Relaxed surfaces of ZnTi6N4 (Cmcm)

Miller indices refer to the conventional cell with roughly a = 3.1 Å, b = 10.3 Å, c = 16.0 Å. A slab's termination, or an adsorbate's site, needn't be the most stable one. Unless it was free, the lattice is the bulk crystal's, which may come from another functional.

A (130) slab (40 N, 60 Ti and 10 Zn atoms), relaxed in r2SCAN:
110
Lattice="6.86 0 0 0 15.8533 0 0 0 26.1338" pbc="T T F"
Zn 1.102 3.963 7.205
Ti 6.057 2.264 7.718
Ti 3.676 3.963 7.694
Ti 6.057 5.662 7.718
N 4.11 1.905 7.883
N 4.11 6.022 7.883
N 0.038 0.608 8.317
Ti 2.143 1.276 8.309
Ti 2.143 6.651 8.309
N 0.038 7.319 8.317
Ti 4.849 0.028 8.696
Ti 4.849 7.899 8.696
N 2.746 8.539 8.725
N 2.746 15.241 8.725
Ti 0.63 9.093 9.047
Ti 0.63 14.687 9.047
N 5.526 9.88 9.064
N 5.526 13.9 9.064
Zn 1.584 11.89 9.345
Ti 3.555 10.231 9.361
Ti 5.931 11.89 9.441
Ti 3.555 13.549 9.361
Zn 6.085 3.963 9.601
Ti 1.749 3.963 9.777
Ti 4.095 2.374 9.968
Ti 4.095 5.553 9.968
N 2.085 1.919 10.208
N 2.085 6.008 10.208
Ti 0.049 1.288 10.442
Ti 0.049 6.639 10.442
N 4.855 0.626 10.654
N 4.855 7.3 10.654
Ti 2.78 7.934 10.82
Ti 2.78 15.846 10.82
N 0.694 8.553 11.002
N 0.694 15.226 11.002
Ti 5.47 9.192 11.196
Ti 5.47 14.588 11.196
N 3.466 9.856 11.377
N 3.466 13.924 11.377
Ti 1.479 10.325 11.622
Ti 3.838 11.89 11.649
Ti 1.479 13.455 11.622
Zn 3.976 3.963 11.996
Zn 6.325 11.89 11.958
Ti 6.512 3.963 12.144
Ti 2.009 2.338 12.177
Ti 2.009 5.588 12.177
N 0.033 1.935 12.492
N 0.033 5.992 12.492
Ti 4.887 1.269 12.732
Ti 4.887 6.658 12.732
N 2.802 0.633 12.88
N 2.802 7.294 12.88
Ti 0.731 0 13.067
Ti 0.731 7.927 13.067
N 5.52 8.56 13.254
N 5.52 15.22 13.254
Ti 3.435 9.195 13.402
Ti 3.435 14.585 13.402
N 1.429 9.861 13.642
N 1.429 13.919 13.642
Ti 6.314 10.265 13.957
Ti 1.81 11.89 13.99
Ti 6.314 13.515 13.957
Zn 4.346 11.89 14.138
Zn 1.998 3.963 14.176
Ti 6.844 2.398 14.512
Ti 4.485 3.963 14.485
Ti 6.844 5.529 14.512
N 4.856 1.929 14.756
N 4.856 5.997 14.756
Ti 2.853 1.266 14.938
Ti 2.853 6.661 14.938
N 0.769 0.627 15.132
N 0.769 7.3 15.132
Ti 5.543 0.008 15.313
Ti 5.543 7.919 15.313
N 3.468 8.553 15.48
N 3.468 15.227 15.48
Ti 1.413 9.214 15.692
Ti 1.413 14.566 15.692
N 6.237 9.846 15.926
N 6.237 13.934 15.926
Ti 4.227 10.3 16.166
Ti 4.227 13.48 16.166
Ti 6.573 11.89 16.357
Zn 2.237 11.89 16.533
Ti 2.391 3.963 16.693
Ti 4.768 2.305 16.773
Zn 6.738 3.963 16.789
Ti 4.768 5.622 16.773
Ti 0.832 1.167 17.087
N 2.796 1.954 17.069
N 2.796 5.973 17.069
Ti 0.832 6.76 17.087
N 5.576 0.612 17.409
N 5.576 7.314 17.409
Ti 3.474 7.955 17.438
Ti 3.474 15.825 17.438
N 1.424 8.535 17.817
Ti 6.179 9.203 17.825
Ti 6.179 14.577 17.825
N 1.424 15.245 17.817
N 4.213 9.832 18.251
N 4.213 13.948 18.251
Ti 2.266 10.191 18.415
Ti 4.647 11.89 18.44
Ti 2.266 13.589 18.415
Zn 0.36 11.89 18.929

A (130) slab (40 N, 60 Ti and 10 Zn atoms), relaxed in r2SCAN with the first 40 atoms held:
110
Lattice="6.86 0 0 0 15.8533 0 0 0 25.9156" pbc="T T F"
N 0.704 8.553 10.988
N 0.704 15.227 10.988
Ti 5.473 9.182 11.163
Ti 5.473 14.598 11.163
N 3.469 9.846 11.417
N 3.469 13.934 11.417
Ti 1.479 10.263 11.684
Ti 3.833 11.89 11.745
Ti 1.479 13.517 11.684
Zn 4.003 3.963 11.897
Zn 6.362 11.89 11.963
Ti 6.532 3.963 12.115
Ti 2.026 2.337 12.176
Ti 2.026 5.59 12.176
N 0.036 1.92 12.443
N 0.036 6.007 12.443
Ti 4.893 1.255 12.697
Ti 4.893 6.672 12.697
N 2.801 0.626 12.872
N 2.801 7.3 12.872
Ti 0.731 0 13.067
Ti 0.731 7.927 13.067
N 5.521 8.553 13.262
N 5.521 15.227 13.262
Ti 3.43 9.182 13.437
Ti 3.43 14.598 13.437
N 1.426 9.846 13.691
N 1.426 13.934 13.691
Ti 6.296 10.263 13.958
Ti 1.79 11.89 14.018
Ti 6.296 13.517 13.958
Zn 1.96 3.963 14.171
Zn 4.32 11.89 14.236
Ti 6.843 2.337 14.449
Ti 4.489 3.963 14.389
Ti 6.843 5.59 14.449
N 4.854 1.92 14.716
N 4.854 6.007 14.716
Ti 2.85 1.255 14.971
Ti 2.85 6.672 14.971
Zn 1.108 3.963 7.199
Zn 2.636 11.89 7.457
Ti 6.066 2.255 7.689
Ti 3.689 3.963 7.66
Ti 6.066 5.672 7.689
N 4.117 1.905 7.85
N 4.117 6.021 7.85
N 0.049 0.6 8.296
Ti 2.155 1.268 8.292
Ti 2.155 6.659 8.292
N 0.049 7.326 8.296
Ti 4.857 0.018 8.669
Ti 4.857 7.909 8.669
N 2.763 8.525 8.724
N 2.763 15.255 8.724
Ti 0.636 9.101 9.035
Ti 0.636 14.679 9.035
N 5.539 9.862 9.08
N 5.539 13.918 9.08
Ti 3.552 10.223 9.381
Ti 5.867 11.89 9.41
Ti 3.552 13.557 9.381
Zn 6.095 3.963 9.566
Zn 1.489 11.89 9.589
Ti 1.763 3.963 9.767
Ti 4.104 2.362 9.927
Ti 4.104 5.565 9.927
N 2.098 1.92 10.192
N 2.098 6.007 10.192
Ti 0.069 1.288 10.422
Ti 0.069 6.638 10.422
N 4.865 0.625 10.627
N 4.865 7.302 10.627
Ti 2.795 -0.001 10.817
Ti 2.795 7.927 10.817
N 0.765 0.613 15.132
N 0.765 7.314 15.132
Ti 5.533 0.007 15.315
Ti 5.533 7.919 15.315
N 3.467 8.556 15.5
N 3.467 15.224 15.5
Ti 1.406 9.219 15.716
Ti 1.406 14.56 15.716
N 6.241 9.846 15.938
N 6.241 13.934 15.938
Ti 4.246 10.289 16.203
Ti 4.246 13.491 16.203
Zn 2.269 11.89 16.498
Ti 6.599 11.89 16.45
Ti 4.759 2.317 16.731
Ti 2.397 3.963 16.688
Zn 6.749 3.963 16.693
Ti 4.759 5.61 16.731
Ti 0.834 1.172 17.084
N 2.794 1.954 17.073
N 2.794 5.973 17.073
Ti 0.834 6.754 17.084
N 5.562 0.627 17.402
N 5.562 7.3 17.402
Ti 3.443 7.963 17.466
Ti 3.443 15.817 17.466
Ti 6.175 9.142 17.814
Ti 6.175 14.638 17.814
N 1.396 8.56 17.852
N 1.396 15.22 17.852
N 4.189 9.834 18.274
N 4.189 13.946 18.274
Ti 2.247 10.269 18.404
Ti 2.247 13.511 18.404
Ti 4.665 11.89 18.467

A (001) slab (8 N, 12 Ti and 2 Zn atoms), relaxed in r2SCAN with the first 8 atoms held:
22
Lattice="3.0567 0 0 1.5283 5.1027 0 0 0 28.9266" pbc="T T F"
N 3.057 0.934 11.606
Ti 3.057 4.735 12.023
Ti 3.057 1.423 13.65
Zn 1.528 3.451 13.65
Ti 3.057 4.735 15.277
N 3.057 0.934 15.694
Ti 1.528 2.254 16.358
N 3.057 3.693 16.987
Ti 1.528 0.357 7.385
N 1.528 4.169 7.734
Ti 3.056 2.883 8.436
N 1.528 1.397 9.029
Ti 3.057 0.007 9.703
N 3.057 3.686 10.298
Ti 1.528 2.257 10.933
Ti 3.057 0.004 17.644
N 1.528 1.404 18.26
Ti 3.056 2.829 18.827
N 1.528 4.17 19.509
Ti 1.528 0.391 20.023
Ti 1.528 3.573 21.41
Zn 3.056 1.383 21.95
